Relaxed surfaces of GaScO3 (Pna21)

Miller indices refer to the conventional cell with roughly a = 5.2 Å, b = 9.0 Å, c = 9.6 Å. A slab's termination, or an adsorbate's site, needn't be the most stable one. Unless it was free, the lattice is the bulk crystal's, which may come from another functional.

A (010) slab (16 Ga, 48 O and 16 Sc atoms), relaxed in r2SCAN:
80
Lattice="5.2255 0 0 0 9.7399 0 0 0 32.8268" pbc="T T F"
O 4.948 0.599 7.443
O 2.129 3.027 7.364
Sc 3.564 1.858 8.002
Sc 1.246 4.029 8.645
Ga 0.686 9.62 8.742
O 4.596 3.332 8.957
O 0.529 7.736 8.96
O 2.447 0.397 9.056
O 2.668 5.746 9.185
Ga 4.206 6.823 9.334
O 1.941 3.133 10.308
O 5.122 0.559 10.37
O 5.19 5.658 10.465
Ga 1.609 6.756 10.538
Sc 3.698 4.092 10.597
O 3.307 7.854 10.631
Ga 3.403 9.72 10.578
Sc 0.903 1.955 11.547
O 2.66 5.534 11.899
O 0.827 7.781 11.918
O 2.57 0.707 12.048
O 4.415 2.899 12.021
Sc 4.344 6.811 12.391
Ga 1.778 4.796 13.348
Sc 1.633 8.989 13.303
Ga 3.587 1.908 13.396
O 1.842 2.937 13.368
O 3.421 8.087 13.536
O 0.09 0.794 13.575
O 0.054 5.396 13.551
O 2.711 0.811 14.803
Ga 0.961 1.919 14.929
O 2.657 5.42 14.863
O 0.829 8.096 14.918
O 4.44 2.944 14.953
Ga 4.373 4.802 15.058
Sc 4.261 8.993 15.115
Sc 1.753 6.837 16.121
O 5.202 0.71 16.342
O 1.747 2.935 16.301
O 0.024 5.58 16.485
O 3.479 7.805 16.526
Sc 3.472 1.968 16.706
Sc 0.965 4.123 17.712
Ga 0.852 9.672 17.769
O 4.397 3.226 17.909
Ga 4.264 6.789 17.898
O 0.785 7.814 17.874
O 2.568 0.55 17.963
O 2.514 5.681 18.024
O 5.172 0.526 19.275
O 1.804 3.217 19.291
O 5.135 5.664 19.252
Ga 1.639 6.778 19.431
Sc 3.592 4.119 19.523
O 3.383 7.807 19.459
Ga 3.447 9.666 19.479
Sc 0.882 1.941 20.436
O 2.655 5.577 20.779
O 0.81 7.769 20.806
O 2.565 0.665 20.928
O 4.399 2.911 20.908
Sc 4.323 6.825 21.28
O 1.919 2.984 22.196
Ga 1.823 4.85 22.249
Sc 1.528 8.962 22.23
Ga 3.616 1.886 22.288
O 0.035 0.788 22.362
O 0.104 5.429 22.456
O 3.285 8.003 22.519
Ga 1.02 1.953 23.493
O 2.558 0.876 23.641
O 2.779 5.267 23.771
O 4.696 2.866 23.866
O 0.63 8.202 23.87
Ga 4.54 4.75 24.085
Sc 3.98 8.899 24.181
Sc 1.662 6.728 24.824
O 0.277 5.469 25.384
O 3.096 7.897 25.463

A (010) slab (24 Ga, 72 O and 24 Sc atoms), relaxed in r2SCAN with the first 46 atoms held:
120
Lattice="5.2255 0 0 0 9.7399 0 0 0 41.7149" pbc="T T F"
Sc 1.753 6.821 16.124
O 1.733 2.906 16.338
O 5.205 0.688 16.35
O 0.021 5.558 16.477
O 3.492 7.776 16.489
Sc 3.472 1.951 16.703
Sc 0.937 4.096 17.738
Ga 0.86 9.678 17.796
O 4.362 3.216 17.918
Ga 4.277 6.774 17.863
O 0.792 7.811 17.864
O 2.587 0.534 17.958
O 2.505 5.662 18.024
O 5.118 5.662 19.247
O 5.2 0.534 19.313
O 1.75 3.216 19.353
Ga 1.665 6.774 19.407
O 3.404 7.811 19.407
Sc 3.55 4.096 19.533
Ga 3.473 9.678 19.475
Sc 0.86 1.951 20.568
O 2.633 5.558 20.794
O 0.879 7.776 20.782
O 2.592 0.688 20.921
O 4.346 2.906 20.933
Sc 4.366 6.821 21.147
Ga 1.752 4.808 22.24
Sc 1.676 8.966 22.182
Ga 3.561 1.904 22.308
O 1.821 2.941 22.308
O 0.026 5.404 22.402
O 3.476 8.086 22.362
O 0.108 0.792 22.468
O 2.72 0.792 23.691
O 2.639 5.404 23.757
O 0.863 8.086 23.797
Ga 0.948 1.904 23.851
O 4.434 2.941 23.851
Ga 4.365 4.808 23.919
Sc 4.288 8.966 23.977
Sc 1.753 6.821 25.012
O 5.205 0.688 25.238
O 1.733 2.906 25.226
O 0.021 5.558 25.365
O 3.492 7.776 25.377
Sc 3.472 1.951 25.591
O 4.944 0.588 7.445
O 2.123 3.017 7.366
Sc 3.559 1.848 8
Sc 1.24 4.019 8.65
Ga 0.684 9.61 8.742
O 4.59 3.32 8.957
O 0.529 7.726 8.955
O 2.445 0.388 9.057
O 2.667 5.734 9.183
Ga 4.205 6.812 9.328
O 1.935 3.125 10.313
O 5.122 0.547 10.373
O 5.19 5.645 10.458
Ga 1.609 6.745 10.533
Sc 3.694 4.08 10.598
O 3.307 7.843 10.624
Ga 3.402 9.71 10.577
Sc 0.9 1.943 11.552
O 2.658 5.524 11.896
O 0.829 7.77 11.912
O 2.569 0.697 12.047
O 4.412 2.887 12.023
Sc 4.345 6.802 12.383
Ga 1.773 4.785 13.343
Sc 1.637 8.974 13.299
Ga 3.584 1.896 13.398
O 1.839 2.926 13.378
O 0.047 5.381 13.542
O 3.428 8.082 13.522
O 0.092 0.781 13.58
O 2.712 0.802 14.804
Ga 0.963 1.905 14.94
O 2.65 5.402 14.862
O 0.835 8.072 14.907
O 4.44 2.93 14.956
Ga 4.367 4.788 15.048
Sc 4.273 8.983 15.104
Sc 0.952 4.113 26.611
Ga 0.858 9.658 26.667
O 4.391 3.203 26.808
Ga 4.263 6.775 26.775
O 0.785 7.8 26.759
O 2.575 0.532 26.853
O 2.513 5.672 26.911
O 5.133 5.651 28.135
O 5.178 0.511 28.173
O 1.797 3.212 28.193
Ga 1.641 6.766 28.317
O 3.387 7.796 28.337
Sc 3.589 4.104 28.416
Ga 3.452 9.655 28.372
Sc 0.881 1.932 29.332
O 2.656 5.567 29.668
O 0.814 7.757 29.692
O 2.567 0.654 29.819
O 4.397 2.9 29.803
Sc 4.326 6.813 30.163
O 1.919 2.973 31.09
Ga 1.824 4.84 31.138
Sc 1.532 8.95 31.117
Ga 3.616 1.875 31.182
O 0.035 0.775 31.257
O 0.103 5.417 31.342
O 3.291 7.995 31.402
Ga 1.02 1.942 32.387
O 2.559 0.864 32.532
O 2.781 5.258 32.658
O 4.696 2.856 32.76
O 0.636 8.19 32.758
Ga 4.541 4.74 32.973
Sc 3.985 8.889 33.065
Sc 1.666 6.718 33.715
O 0.281 5.458 34.27
O 3.103 7.887 34.349
